Relaxed point defects in BiSc2YS6 (R3)

Each is one defect in a periodic cell, named by the atoms that it adds and removes. Nearby atoms may have rearranged, and its site needn't be the most stable one. Unless it was free, the lattice is the bulk crystal's, which may come from another functional.

S in place of one Y atom (Bi5S31Sc10Y4, charge -1), relaxed in r2SCAN:
50
Lattice="0 -7.787 -5.9601 10.1156 -5.8402 0 -3.3719 -9.7337 5.9601" pbc="T T T"
Bi 3.225 -9.768 -5.539
S 7.916 -13.283 -4.457
S 4.715 -11.931 -4.471
S 0.729 -9.83 -4.428
Sc 3.36 -13.641 -3.149
Sc 0.009 -7.698 -3.138
Y -0.002 -11.651 -2.491
Y 6.692 -11.731 -2.513
S 4.207 -6.308 -2.339
S 6.072 -5.886 -1.559
S 5.839 -17.612 -1.488
S -1.35 -13.81 -1.502
S 5.41 -13.849 -1.509
S 2.542 -11.771 -1.507
S 9.2 -11.743 -1.471
S -1.283 -9.471 -1.499
S 5.593 -9.466 -1.459
S 1.873 -8.128 -1.468
S 2.176 -15.325 -1.442
S 8.848 -7.944 -1.41
S 2.251 -3.573 -1.364
Sc 6.699 -15.603 -0.151
Sc 3.304 -9.688 -0.188
Sc 0.07 -3.926 -0.153
Sc -0.031 -15.443 -0.056
Bi 3.3 -13.607 0.45
Bi -0.008 -7.844 0.4
Bi 6.814 -19.544 0.457
Bi 6.774 -7.851 0.508
S 0.789 -13.504 1.341
S 4.752 -15.854 1.539
S -1.992 -15.767 1.532
S 7.458 -13.726 1.517
S -2.15 -11.355 1.544
S 4.547 -11.331 1.508
S 8.121 -10.003 1.545
S 1.363 -9.948 1.544
S 4.166 -7.867 1.479
S 4.216 -19.602 1.572
S 1.178 -5.533 1.558
S 1.279 -16.926 1.785
Sc 6.682 -11.689 2.81
Sc 3.539 -17.597 2.865
Sc 0.011 -11.696 2.851
Y 6.79 -15.558 3.423
Y 3.376 -9.707 3.404
S 5.539 -13.382 4.513
S 2.066 -11.788 4.543
S -0.834 -9.746 4.533
Sc 3.353 -13.516 5.863

S in place of one Y atom (Bi5S31Sc10Y4, charge -3), relaxed in r2SCAN:
50
Lattice="0 -7.787 -5.9601 10.1156 -5.8402 0 -3.3719 -9.7337 5.9601" pbc="T T T"
Bi 3.492 -9.554 -5.435
S 7.979 -13.31 -4.359
S 4.762 -11.906 -4.442
S 0.874 -9.962 -4.264
Sc 3.439 -13.669 -3.199
Sc 0.098 -7.84 -3.094
Y 6.762 -11.675 -2.514
Y 0.072 -11.911 -2.213
S -1.471 -14.033 -1.615
S 2.746 -11.706 -1.611
S 2.231 -15.317 -1.54
S 5.485 -13.859 -1.498
S 5.808 -17.665 -1.448
S 9.254 -11.783 -1.424
S -1.187 -9.592 -1.416
S 5.604 -9.48 -1.444
S 2.035 -7.95 -1.413
S 8.859 -8.025 -1.382
S 5.945 -5.991 -1.364
S 2.071 -3.393 -1.21
Sc 3.349 -9.652 -0.182
Sc 6.714 -15.665 -0.103
Sc -0.027 -15.583 -0.109
Sc -0.089 -3.979 0.076
Bi 3.319 -13.582 0.328
Bi 6.716 -19.661 0.447
Bi 0.07 -7.917 0.423
Bi 6.811 -7.709 0.426
S 0.639 -13.199 0.604
S -2.136 -16.038 1.273
S 1.303 -16.978 1.511
S 7.489 -13.799 1.513
S 4.557 -11.353 1.482
S 1.408 -10.038 1.521
S 4.219 -7.913 1.529
S 4.175 -19.579 1.562
S 4.749 -15.805 1.588
S -2.248 -11.452 1.591
S 1.199 -5.602 1.621
S 8.15 -9.981 1.727
Sc -0.016 -11.964 2.776
Sc 6.682 -11.733 2.788
Sc 3.325 -17.454 2.857
Y 3.355 -9.762 3.413
Y 6.797 -15.622 3.472
S -0.286 -14.311 3.469
S 5.484 -13.415 4.449
S -0.75 -9.82 4.419
S 2.072 -11.893 4.519
Sc 3.357 -13.717 5.82

S in place of one Y atom (Bi5S31Sc10Y4, charge -5), loosely relaxed in r2SCAN:
50
Lattice="0 -7.787 -5.9601 10.1156 -5.8402 0 -3.3719 -9.7337 5.9601" pbc="T T T"
Bi 3.407 -9.684 -5.502
S 4.767 -11.892 -4.364
S 7.976 -13.281 -4.308
S 0.86 -9.843 -4.264
Sc 0.341 -7.41 -3.334
Sc 3.42 -13.642 -3.069
Y 6.783 -11.665 -2.481
Y 0.027 -11.704 -2.442
S 5.541 -13.827 -1.464
S 2.582 -11.738 -1.458
S 5.84 -17.588 -1.415
S 2.263 -15.286 -1.4
S -1.294 -13.83 -1.398
S 9.271 -11.738 -1.404
S -1.205 -9.547 -1.363
S 5.623 -9.476 -1.404
S 2.071 -7.969 -1.437
S 8.867 -7.978 -1.385
S 5.883 -5.969 -1.347
S 2.297 -3.545 -1.244
Sc 3.365 -9.649 -0.15
Sc 0.148 -3.85 -0.051
Sc 6.761 -15.636 -0.034
S -2.647 -16.624 0.181
Sc -0.221 -15.639 0.244
Bi 0.08 -7.874 0.344
Bi 6.825 -7.684 0.447
Bi 3.398 -13.62 0.492
Bi 6.88 -19.787 0.606
S 0.972 -13.619 1.44
S 4.626 -11.256 1.515
S 1.428 -10.018 1.508
S 4.215 -19.577 1.608
S 1.286 -17.149 1.56
S 4.783 -15.812 1.642
S 7.56 -13.728 1.6
S -2.193 -11.423 1.644
S 8.194 -9.999 1.612
S 4.195 -7.854 1.558
S 1.244 -5.545 1.629
S -1.618 -15.044 2.38
Sc 3.315 -17.466 2.871
Sc 0.018 -11.816 2.873
Sc 6.737 -11.649 2.898
Y 3.384 -9.705 3.457
Y 6.882 -15.508 3.603
S 5.321 -13.301 4.241
S -0.522 -9.79 4.314
S 2.123 -11.869 4.553
Sc 3.389 -13.689 5.822

S in place of one Y atom (Bi5S31Sc10Y4, charge -2, atomic moments summing to 0.7 μB), relaxed in r2SCAN:
50
Lattice="0 -7.787 -5.9601 10.1156 -5.8402 0 -3.3719 -9.7337 5.9601" pbc="T T T"
Bi 3.492 -9.525 -5.445
S 4.768 -11.899 -4.452
S 8.018 -13.298 -4.387
S 0.877 -9.929 -4.293
Sc 3.433 -13.653 -3.205
Sc 0.103 -7.837 -3.071
Y 6.762 -11.686 -2.526
Y 0.077 -11.883 -2.222
S -1.452 -14.022 -1.615
S 2.738 -11.709 -1.604
S 5.815 -17.66 -1.466
S 2.216 -15.317 -1.535
S 5.478 -13.864 -1.511
S 9.241 -11.786 -1.405
S -1.18 -9.569 -1.423
S 5.612 -9.484 -1.442
S 2.024 -7.962 -1.39
S 8.858 -8.024 -1.393
S 5.947 -5.972 -1.414
S 2.003 -3.455 -1.367
Sc 3.352 -9.665 -0.175
Sc 6.716 -15.659 -0.133
Sc -0.02 -15.574 -0.128
Sc -0.14 -3.988 0.101
Bi 3.359 -13.581 0.328
Bi 6.723 -19.605 0.445
Bi 0.058 -7.907 0.442
Bi 6.782 -7.703 0.434
S 0.657 -13.226 0.652
S 4.175 -19.582 1.549
S 1.249 -17.089 1.516
S -2.023 -15.844 1.485
S 7.465 -13.792 1.495
S 4.56 -11.354 1.488
S 1.393 -10.042 1.535
S 4.206 -7.908 1.525
S 4.728 -15.844 1.551
S -2.207 -11.439 1.568
S 1.198 -5.574 1.605
S 8.126 -9.944 1.741
Sc 0.022 -11.966 2.758
Sc 6.678 -11.739 2.793
Sc 3.354 -17.503 2.857
Y 6.758 -15.615 3.426
Y 3.357 -9.758 3.413
S -0.232 -14.47 3.588
S 5.514 -13.423 4.47
S 2.059 -11.917 4.481
S -0.816 -9.83 4.464
Sc 3.368 -13.718 5.815

S in place of one Y atom (Bi5S31Sc10Y4, charge -4, atomic moments summing to 0.7 μB), relaxed in r2SCAN:
50
Lattice="0 -7.787 -5.9601 10.1156 -5.8402 0 -3.3719 -9.7337 5.9601" pbc="T T T"
Bi 3.423 -9.714 -5.562
S 4.765 -11.896 -4.373
S 7.983 -13.275 -4.329
S 0.871 -9.867 -4.313
Sc 0.268 -7.527 -3.228
Sc 3.409 -13.644 -3.073
Y 0.031 -11.691 -2.464
Y 6.774 -11.665 -2.491
S 5.529 -13.824 -1.469
S 5.862 -17.586 -1.394
S 2.244 -15.301 -1.387
S -1.285 -13.809 -1.382
S 9.239 -11.762 -1.375
S 2.572 -11.749 -1.449
S -1.183 -9.494 -1.409
S 5.629 -9.474 -1.402
S 2.077 -7.963 -1.415
S 8.869 -7.959 -1.39
S 5.884 -5.965 -1.366
S 2.244 -3.644 -1.42
Sc 3.378 -9.663 -0.15
Sc 0.129 -3.875 -0.087
Sc 6.773 -15.582 -0.045
Sc -0.14 -15.606 0.238
S -2.525 -16.544 0.367
Bi 0.101 -7.865 0.383
Bi 6.815 -7.683 0.447
Bi 3.41 -13.62 0.497
Bi 6.8 -19.6 0.552
S 0.999 -13.685 1.511
S 4.632 -11.273 1.534
S 1.438 -10.027 1.514
S 4.201 -19.559 1.597
S 1.216 -17.255 1.566
S 7.568 -13.732 1.618
S -2.18 -11.379 1.611
S 8.191 -9.994 1.599
S 4.197 -7.865 1.569
S 1.253 -5.54 1.605
S 4.79 -15.8 1.652
S -1.727 -15.05 2.372
Sc 0.04 -11.8 2.836
Sc 3.315 -17.463 2.874
Sc 6.767 -11.646 2.881
Y 3.388 -9.709 3.463
Y 6.884 -15.49 3.639
S 5.381 -13.284 4.317
S -0.561 -9.808 4.313
S 2.126 -11.888 4.523
Sc 3.386 -13.701 5.822

S in place of one Sc atom (Bi5S31Sc9Y5, charge +1), loosely relaxed in r2SCAN:
50
Lattice="0 -7.787 -5.9601 10.1156 -5.8402 0 -3.3719 -9.7337 5.9601" pbc="T T T"
Bi 3.498 -9.794 -5.558
S 8.146 -13.363 -4.371
S 4.946 -12.053 -4.424
S 0.78 -9.636 -4.358
S 0.049 -7.781 -3.646
Sc 3.366 -13.585 -3.137
Y 3.356 -5.879 -2.469
Y 6.817 -11.68 -2.446
Y -0.041 -11.645 -2.43
S 2.189 -15.302 -1.487
S -1.321 -13.831 -1.457
S 5.879 -5.915 -1.476
S 2.184 -3.634 -1.459
S 5.864 -17.611 -1.427
S 5.373 -13.753 -1.382
S 2.504 -11.756 -1.449
S 9.264 -11.67 -1.419
S -1.219 -9.477 -1.358
S 5.585 -9.473 -1.432
S 2.156 -7.985 -1.386
S 8.774 -7.919 -1.444
Sc 0.057 -15.633 -0.238
Sc -0.065 -3.887 -0.182
Sc 6.747 -15.525 -0.112
Sc 3.344 -9.742 -0.106
Bi 0.035 -7.773 0.257
Bi 6.671 -19.353 0.417
Bi 6.674 -7.866 0.421
Bi 3.348 -13.596 0.47
S 4.154 -19.571 1.527
S 1.184 -17.219 1.516
S 4.717 -15.792 1.539
S 0.603 -13.82 1.509
S 7.566 -13.719 1.55
S 1.344 -10.012 1.544
S 1.258 -5.247 1.54
S -2.146 -15.946 1.557
S 4.585 -11.372 1.561
S -2.221 -11.343 1.56
S 8.109 -9.905 1.583
S 4.166 -7.902 1.596
Sc 3.37 -17.49 2.813
Sc -0.056 -11.72 2.777
Sc 6.774 -11.696 2.805
Y 6.73 -15.551 3.421
Y 3.344 -9.737 3.421
S 5.578 -13.355 4.502
S 2.036 -11.905 4.489
S -0.884 -9.907 4.56
Sc 3.418 -13.601 5.755

S in place of one Sc atom (Bi5S31Sc9Y5, charge -1), loosely relaxed in r2SCAN:
50
Lattice="0 -7.787 -5.9601 10.1156 -5.8402 0 -3.3719 -9.7337 5.9601" pbc="T T T"
Bi 3.509 -9.733 -5.59
S 0.197 -7.846 -4.575
S 4.684 -11.85 -4.375
S 0.998 -9.803 -4.353
S 7.578 -13.38 -4.336
Sc 3.323 -13.573 -3.106
Y 3.37 -5.897 -2.48
Y 6.758 -11.695 -2.44
Y -0.047 -11.61 -2.414
S 9.26 -11.632 -1.454
S 5.507 -9.497 -1.499
S 5.852 -5.942 -1.468
S 2.222 -3.647 -1.461
S 5.845 -17.627 -1.359
S 2.253 -15.312 -1.446
S -1.316 -13.778 -1.426
S 5.371 -13.781 -1.36
S 2.467 -11.784 -1.385
S -1.276 -9.477 -1.385
S 2.142 -7.992 -1.404
S 8.79 -7.94 -1.395
Sc 0.074 -15.592 -0.223
Sc 3.348 -9.72 -0.123
Sc 6.716 -3.978 -0.07
Sc -0.013 -3.889 -0.135
Sc 6.763 -15.539 -0.042
Bi -0.002 -7.745 0.154
Bi 6.688 -19.416 0.461
Bi 3.385 -13.61 0.517
Bi 6.652 -7.792 0.489
S 1.28 -17.178 1.499
S -1.873 -15.92 1.48
S 0.681 -13.785 1.523
S 1.363 -9.983 1.539
S 4.158 -19.591 1.558
S 4.741 -15.787 1.627
S 7.561 -13.722 1.604
S -2.233 -11.362 1.629
S 4.628 -11.343 1.556
S 8.121 -9.879 1.637
S 4.154 -7.877 1.613
S 1.188 -5.369 1.596
Sc -0.004 -11.691 2.787
Sc 6.786 -11.686 2.845
Sc 3.382 -17.541 2.86
Y 3.35 -9.763 3.427
Y 6.747 -15.552 3.551
S 2.093 -11.94 4.431
S -0.811 -9.797 4.442
S 5.549 -13.353 4.561

S in place of one Sc atom (Bi5S31Sc9Y5, charge -3), relaxed in r2SCAN:
50
Lattice="0 -7.787 -5.9601 10.1156 -5.8402 0 -3.3719 -9.7337 5.9601" pbc="T T T"
Bi 3.362 -9.588 -5.46
S 7.969 -13.307 -4.386
S 4.772 -11.916 -4.41
S 0.776 -9.876 -4.348
Sc 3.412 -13.673 -3.117
Sc -0.021 -7.836 -3.026
Y -0.058 -11.886 -2.551
Y 3.381 -5.86 -2.638
Y 6.725 -11.707 -2.498
S 5.934 -17.675 -1.505
S 2.225 -15.298 -1.547
S 5.462 -13.858 -1.514
S 2.494 -11.773 -1.479
S 9.19 -11.791 -1.365
S -1.134 -9.578 -1.392
S 5.592 -9.515 -1.386
S 2.04 -7.954 -1.369
S 8.842 -7.917 -1.435
S 5.89 -5.9 -1.437
S 2.215 -3.692 -1.441
S -0.727 -13.619 -0.592
Sc 6.734 -15.654 -0.19
Sc 3.342 -9.772 -0.128
Sc 0.042 -3.865 -0.145
Bi 3.227 -13.752 0.403
Bi 6.767 -7.743 0.45
Bi 6.88 -19.593 0.579
Bi -0.017 -7.776 0.551
S 7.369 -13.746 1.356
S 1.312 -5.487 1.425
S 4.73 -15.876 1.522
S 4.465 -11.402 1.546
S 8.077 -9.949 1.497
S 4.203 -7.91 1.506
S 4.247 -19.604 1.621
S 1.268 -17.258 1.635
S -2.168 -11.357 1.584
S 1.37 -9.948 1.582
S -2.105 -15.887 1.678
S 1.025 -13.604 1.881
Sc 6.64 -11.674 2.724
Sc 3.366 -17.545 2.862
Sc -0.015 -11.636 2.97
Y 6.805 -15.526 3.416
Y 3.387 -9.684 3.461
S -1.212 -6.664 3.542
S 5.601 -13.361 4.54
S -0.921 -9.893 4.57
S 2.107 -11.74 4.674
Sc 3.387 -13.595 5.871

S in place of one Sc atom (Bi5S31Sc9Y5, charge -5), loosely relaxed in r2SCAN:
50
Lattice="0 -7.787 -5.9601 10.1156 -5.8402 0 -3.3719 -9.7337 5.9601" pbc="T T T"
Bi 3.249 -9.39 -5.485
S 4.671 -11.912 -4.551
S 7.92 -13.355 -4.541
S 0.632 -9.943 -4.44
Sc 3.388 -13.65 -3.128
Sc -0.105 -7.873 -3.134
Y 6.695 -11.716 -2.759
Y 3.448 -5.712 -2.829
Y -0.095 -11.822 -2.597
S -1.383 -14.016 -1.838
S 5.853 -17.582 -1.606
S 2.223 -15.29 -1.598
S 2.41 -11.744 -1.565
S 5.41 -13.752 -1.482
S 9.152 -11.851 -1.497
S -1.219 -9.598 -1.466
S 5.575 -9.617 -1.47
S 8.821 -8.021 -1.483
S 2.028 -7.94 -1.482
S 2.222 -3.711 -1.415
S 5.836 -6.201 -1.33
Sc 6.647 -15.646 -0.194
Sc 3.311 -9.768 -0.231
Sc 0.02 -3.98 -0.205
Bi -2.662 -13.84 0.425
Bi -0.033 -7.852 0.43
Bi 3.157 -13.764 0.502
Bi 6.741 -7.859 0.463
S -0.116 -13.607 1.123
S 7.436 -13.764 1.426
S 4.511 -11.372 1.429
S 8.124 -10.157 1.407
S 4.133 -7.867 1.408
S 4.257 -19.641 1.475
S -2.042 -16.19 1.5
S 4.652 -15.842 1.471
S -2.252 -11.263 1.509
S 1.363 -10.015 1.474
S 1.205 -5.595 1.467
S 1.319 -17.181 1.594
Sc 3.383 -17.714 2.798
Sc 6.639 -11.716 2.775
Sc 0.086 -11.806 2.888
S 2.106 -13.556 2.971
Y 3.382 -9.639 3.348
Y 6.703 -15.565 3.388
S 5.505 -13.387 4.429
S -0.96 -9.906 4.396
S 2.008 -11.357 4.864
Sc 3.186 -13.571 5.497

S in place of one Sc atom (Bi5S31Sc9Y5, charge -2, atomic moments summing to 0.7 μB), relaxed in r2SCAN:
50
Lattice="0 -7.787 -5.9601 10.1156 -5.8402 0 -3.3719 -9.7337 5.9601" pbc="T T T"
Bi 3.373 -9.603 -5.489
S 7.946 -13.323 -4.397
S 4.763 -11.925 -4.408
S 0.78 -9.85 -4.407
Sc 3.424 -13.692 -3.128
Sc -0.027 -7.819 -3.068
Y 3.344 -5.88 -2.673
Y 0.037 -11.796 -2.58
Y 6.715 -11.726 -2.494
S -1.087 -14.301 -2.179
S 5.945 -17.68 -1.471
S 2.247 -15.303 -1.527
S 5.476 -13.864 -1.461
S 2.547 -11.783 -1.483
S 8.823 -7.971 -1.45
S 5.847 -5.922 -1.461
S 2.221 -3.694 -1.462
S 9.194 -11.795 -1.391
S -1.137 -9.554 -1.403
S 5.594 -9.522 -1.394
S 2.054 -7.979 -1.411
S -0.816 -13.28 -0.448
Sc 0.051 -3.896 -0.166
Sc 6.759 -15.652 -0.141
Sc 3.363 -9.775 -0.122
Bi 3.288 -13.774 0.377
Bi 0.028 -7.794 0.491
Bi 6.779 -7.809 0.457
Bi 6.709 -19.59 0.654
S 1.331 -5.497 1.42
S 4.744 -15.875 1.541
S 7.475 -13.763 1.48
S 8.105 -9.984 1.523
S 4.22 -7.926 1.514
S 4.171 -19.612 1.592
S 1.265 -17.256 1.598
S -2.123 -15.88 1.616
S -2.207 -11.372 1.625
S 4.516 -11.399 1.551
S 1.386 -9.959 1.573
S 0.878 -13.629 1.676
Sc 6.65 -11.699 2.762
Sc 3.337 -17.529 2.866
Sc -0.036 -11.618 2.958
Y 6.782 -15.563 3.477
Y 3.403 -9.702 3.469
S 5.586 -13.36 4.553
S 2.091 -11.82 4.571
S -0.902 -9.87 4.55
Sc 3.345 -13.647 5.848

S in place of one Sc atom (Bi5S31Sc9Y5, charge -4, atomic moments summing to 0.7 μB), relaxed in r2SCAN:
50
Lattice="0 -7.787 -5.9601 10.1156 -5.8402 0 -3.3719 -9.7337 5.9601" pbc="T T T"
Bi 3.177 -9.479 -5.484
S 7.902 -13.388 -4.521
S 4.679 -11.93 -4.548
S 0.646 -9.936 -4.438
Sc 3.368 -13.647 -3.151
Sc -0.106 -7.86 -3.116
Y 3.453 -5.73 -2.833
Y 6.689 -11.721 -2.732
Y -0.108 -11.823 -2.579
S -1.365 -14.031 -1.848
S 5.869 -17.598 -1.585
S 2.226 -15.296 -1.598
S 2.408 -11.751 -1.554
S 9.141 -11.853 -1.484
S -1.23 -9.591 -1.462
S 5.555 -9.607 -1.498
S 8.814 -8.043 -1.504
S 2.031 -7.931 -1.49
S 5.351 -13.734 -1.421
S 5.85 -6.19 -1.398
S 2.211 -3.72 -1.427
Sc 6.634 -15.647 -0.18
Sc 3.31 -9.749 -0.233
Sc 0.005 -3.989 -0.209
Bi -2.655 -13.866 0.403
Bi 3.14 -13.724 0.422
Bi -0.043 -7.857 0.439
Bi 6.751 -7.885 0.406
S -0.034 -13.619 1.124
S 7.442 -13.772 1.43
S 4.527 -11.362 1.412
S 8.114 -10.127 1.419
S 4.147 -7.849 1.389
S 4.284 -19.671 1.486
S 1.308 -17.213 1.515
S -2.038 -16.18 1.515
S 4.633 -15.814 1.483
S -2.255 -11.286 1.506
S 1.365 -10.004 1.492
S 1.192 -5.586 1.469
Sc 3.369 -17.713 2.75
Sc 6.645 -11.721 2.775
Sc -0.005 -11.761 2.856
S 2.116 -13.31 3.141
Y 3.435 -9.607 3.314
Y 6.692 -15.578 3.387
S -0.975 -9.921 4.423
S 5.539 -13.39 4.458
S 2.079 -11.433 4.819
Sc 3.258 -13.624 5.591

S in place of one Bi atom (Bi4S31Sc10Y5, charge +1), relaxed in r2SCAN:
50
Lattice="0 -7.787 -5.9601 10.1156 -5.8402 0 -3.3719 -9.7337 5.9601" pbc="T T T"
Bi 3.416 -9.73 -5.54
S 7.898 -13.332 -4.406
S 4.732 -11.956 -4.445
S 0.853 -9.853 -4.382
Sc -0.004 -7.76 -3.376
Sc 3.311 -13.662 -3.185
Y 0.08 -11.804 -2.549
Y 6.615 -11.71 -2.533
Y 3.4 -5.718 -2.535
S 5.945 -17.546 -1.482
S 5.402 -13.849 -1.469
S 2.533 -11.778 -1.465
S 5.489 -9.483 -1.457
S 8.814 -8.041 -1.464
S 5.87 -5.939 -1.454
S 2.178 -3.588 -1.468
S 2.192 -15.324 -1.438
S -1.322 -13.799 -1.422
S -1.052 -9.307 -1.358
S 1.84 -7.951 -1.355
S -0.794 -6.108 -1.357
S 0.009 -7.805 -0.255
Sc 0.012 -15.578 -0.153
Sc 0.07 -3.879 -0.062
Sc 6.695 -15.512 -0.035
Sc 3.339 -9.83 -0.016
Bi 6.733 -19.379 0.419
Bi 6.725 -7.838 0.435
Bi 3.37 -13.655 0.456
S 0.791 -13.698 1.531
S 7.604 -13.74 1.539
S -2.152 -11.325 1.518
S 1.351 -9.876 1.538
S 4.172 -7.906 1.518
S 1.166 -5.584 1.512
S 4.18 -19.623 1.597
S 1.15 -17.193 1.607
S 4.719 -15.84 1.556
S -1.995 -15.748 1.56
S 4.583 -11.381 1.565
S 8.144 -9.935 1.574
Sc 6.796 -11.751 2.795
Sc 0.036 -11.578 2.779
Sc 3.355 -17.55 2.852
Y 6.746 -15.561 3.437
Y 3.385 -9.728 3.448
S 5.57 -13.359 4.511
S 2.066 -11.86 4.504
S -0.878 -9.819 4.534
Sc 3.381 -13.63 5.8

Y in place of one S atom (Bi5S29Sc10Y6, charge +1), loosely relaxed in r2SCAN:
50
Lattice="0 -7.787 -5.9601 10.1156 -5.8402 0 -3.3719 -9.7337 5.9601" pbc="T T T"
Bi 3.369 -9.664 -5.422
S 7.987 -13.228 -4.437
S 4.697 -11.916 -4.407
S 0.762 -9.776 -4.392
Sc 3.417 -13.689 -3.052
Sc -0.047 -7.757 -3.08
Y 6.667 -11.689 -2.539
Y 0.077 -11.599 -2.402
Y 3.357 -5.84 -2.428
S 5.859 -17.268 -1.702
S -1.092 -13.863 -1.628
S 9.199 -11.611 -1.474
S 5.849 -5.958 -1.479
S 2.037 -3.63 -1.477
S 2.555 -11.741 -1.381
S 5.629 -9.454 -1.433
S -1.194 -9.422 -1.366
S 2.001 -7.95 -1.425
S 2.222 -15.312 -1.328
S 5.408 -13.728 -1.333
Bi 6.661 -19.451 -0.369
Sc 0.012 -15.488 -0.117
Sc 6.676 -15.543 -0.113
Sc 3.434 -9.644 -0.111
Bi 7.217 -7.868 0.174
Sc 0.074 -3.992 0.156
Bi 0.039 -7.86 0.546
Bi 3.357 -13.571 0.558
S 4.511 -11.292 1.544
S 1.291 -9.998 1.521
S 4.191 -19.508 1.636
S 1.091 -17.19 1.571
S 4.744 -15.895 1.61
S -2.038 -15.765 1.63
S 0.761 -13.708 1.626
S 7.552 -13.745 1.576
S 8.192 -9.967 1.589
S 4.066 -7.85 1.553
S -2.227 -11.391 1.67
S 1.242 -5.526 1.66
Y 6.722 -19.501 2.645
Sc 3.2 -17.488 2.798
Sc 6.699 -11.629 2.767
Sc -0.019 -11.638 2.906
Y 6.762 -15.469 3.425
Y 3.301 -9.659 3.408
S 5.206 -13.51 4.241
S 1.997 -11.809 4.582
S -0.922 -9.792 4.602
Sc 3.283 -13.7 5.828

Y in place of one S atom (Bi5S29Sc10Y6, charge +3), loosely relaxed in r2SCAN:
50
Lattice="0 -7.787 -5.9601 10.1156 -5.8402 0 -3.3719 -9.7337 5.9601" pbc="T T T"
Bi 3.393 -9.649 -5.26
S 0.699 -9.701 -4.668
S 7.933 -13.276 -4.444
S 4.722 -11.881 -4.379
Sc 3.3 -13.639 -3.191
Y 0.018 -11.683 -3.116
Sc 0.002 -7.729 -3.149
Y 6.771 -11.653 -2.511
Y 3.331 -5.877 -2.433
S 9.251 -11.778 -1.6
S 6.004 -17.536 -1.465
S 2.187 -15.276 -1.457
S 5.417 -13.799 -1.474
S 5.548 -9.419 -1.532
S 2.057 -8.08 -1.524
S 8.756 -7.872 -1.499
S 5.872 -5.857 -1.469
S -1.18 -13.583 -1.406
S 2.301 -11.732 -1.422
S -1.043 -9.664 -1.42
S 2.267 -3.679 -1.265
Sc -0.104 -3.944 -0.404
Sc 3.484 -9.716 -0.22
Sc 0.009 -15.516 -0.093
Sc 6.792 -15.46 -0.108
Y 0.026 -11.708 0.102
Bi 3.492 -13.706 0.438
Bi 6.715 -7.698 0.429
Bi 6.617 -19.472 0.501
Bi 0.314 -8.185 0.569
S 8.021 -10.033 1.285
S 1.284 -5.58 1.323
S 4.135 -19.518 1.517
S 1.233 -17.048 1.549
S 4.824 -15.813 1.509
S 4.061 -7.92 1.513
S -1.979 -15.729 1.556
S 7.624 -13.698 1.569
S 4.447 -11.317 1.584
S 0.875 -13.582 1.73
S -2.07 -11.327 1.699
Sc 6.71 -11.642 2.736
Sc 3.388 -17.453 2.834
Sc -0.081 -11.708 3.353
Y 6.742 -15.433 3.504
Y 3.536 -9.647 3.566
S 5.565 -13.238 4.518
S 2.074 -11.686 4.611
S -0.875 -9.699 4.586
Sc 3.333 -13.59 5.839

Y in place of one S atom (Bi5S29Sc10Y6, charge +5), loosely relaxed in r2SCAN:
50
Lattice="0 -7.787 -5.9601 10.1156 -5.8402 0 -3.3719 -9.7337 5.9601" pbc="T T T"
Bi 3.383 -9.689 -5.403
S 7.94 -13.236 -4.397
S 4.731 -11.896 -4.389
S 0.791 -9.851 -4.372
Sc -0.028 -7.837 -3.111
Sc 3.393 -13.59 -3.005
Y 6.675 -11.676 -2.447
Y 3.443 -5.834 -2.436
Y -0.024 -11.631 -2.314
S 5.922 -17.463 -1.707
S -1.356 -13.96 -1.716
S 5.658 -9.36 -1.456
S 2.036 -7.946 -1.482
S 6.001 -5.93 -1.451
S 2.234 -15.349 -1.36
S 5.384 -13.812 -1.404
S 2.5 -11.782 -1.389
S 9.216 -11.59 -1.392
S -1.225 -9.411 -1.409
S 2.07 -3.664 -1.393
Bi 6.679 -19.417 -0.242
Sc 0.024 -15.531 -0.171
Sc 3.409 -9.716 -0.235
Sc 6.668 -15.541 -0.147
Sc 0.186 -4.135 0.305
Bi 0.096 -7.928 0.488
Bi 3.325 -13.644 0.554
Bi 6.521 -7.664 0.622
S 7.56 -13.653 1.361
S 4.523 -11.289 1.442
S 1.094 -17.166 1.54
S 1.352 -10.034 1.489
S 4.064 -7.844 1.519
S -2.057 -15.754 1.581
S 0.722 -13.717 1.554
S 8.157 -9.777 1.553
S 4.305 -19.499 1.676
S 4.804 -15.831 1.678
S -2.268 -11.411 1.689
S 1.128 -5.676 1.846
Sc 6.731 -11.551 2.465
Sc 3.188 -17.46 2.707
Y -3.275 -13.765 2.78
Sc 0.013 -11.647 2.875
Y 6.932 -15.222 3.337
Y 3.29 -9.767 3.426
S 5.347 -13.237 4.247
S 1.999 -11.875 4.562
S -0.871 -9.827 4.576
Sc 3.326 -13.621 5.88

Y in place of one S atom (Bi5S29Sc10Y6, charge -1), loosely relaxed in r2SCAN:
50
Lattice="0 -7.787 -5.9601 10.1156 -5.8402 0 -3.3719 -9.7337 5.9601" pbc="T T T"
Bi 3.271 -9.636 -5.294
S 0.622 -9.704 -4.667
S 7.919 -13.257 -4.416
S 4.716 -11.835 -4.371
Sc 3.249 -13.585 -3.232
Y -0.018 -11.758 -3.125
Sc 0.027 -7.78 -3.022
Y 6.758 -11.632 -2.485
Y 3.324 -5.829 -2.496
S 2.148 -8.023 -1.716
S 9.218 -11.799 -1.57
S -1.182 -9.71 -1.642
S 8.806 -7.904 -1.566
S 5.948 -17.546 -1.464
S 5.395 -13.768 -1.49
S 2.303 -11.696 -1.473
S 5.545 -9.41 -1.52
S 5.868 -5.84 -1.472
S 2.21 -15.218 -1.423
S -1.217 -13.609 -1.423
S 2.265 -3.584 -1.374
Sc -0.036 -3.991 -0.408
Sc 3.344 -9.582 -0.168
Sc -0.012 -15.463 -0.091
Sc 6.835 -15.433 -0.149
Y 0.033 -11.468 0.064
Bi 3.464 -13.656 0.44
Bi 6.764 -7.71 0.427
Bi 6.642 -19.42 0.487
S 8.019 -10.083 1.234
S 1.303 -5.529 1.262
S 4.155 -19.517 1.547
S 1.244 -17.044 1.506
S 4.746 -15.825 1.462
S 7.518 -13.681 1.55
S 4.547 -11.258 1.523
S 4.24 -7.804 1.509
S -2.013 -15.705 1.56
S 0.821 -13.571 1.627
S -2.18 -11.353 1.615
Bi 0.982 -9.213 1.661
Sc 6.693 -11.66 2.743
Sc 3.361 -17.464 2.84
Sc 0.06 -11.515 3.257
Y 6.696 -15.424 3.407
Y 3.452 -9.656 3.471
S 5.527 -13.276 4.51
S 2.106 -11.694 4.685
S -1.02 -9.719 4.704
Sc 3.334 -13.592 5.876
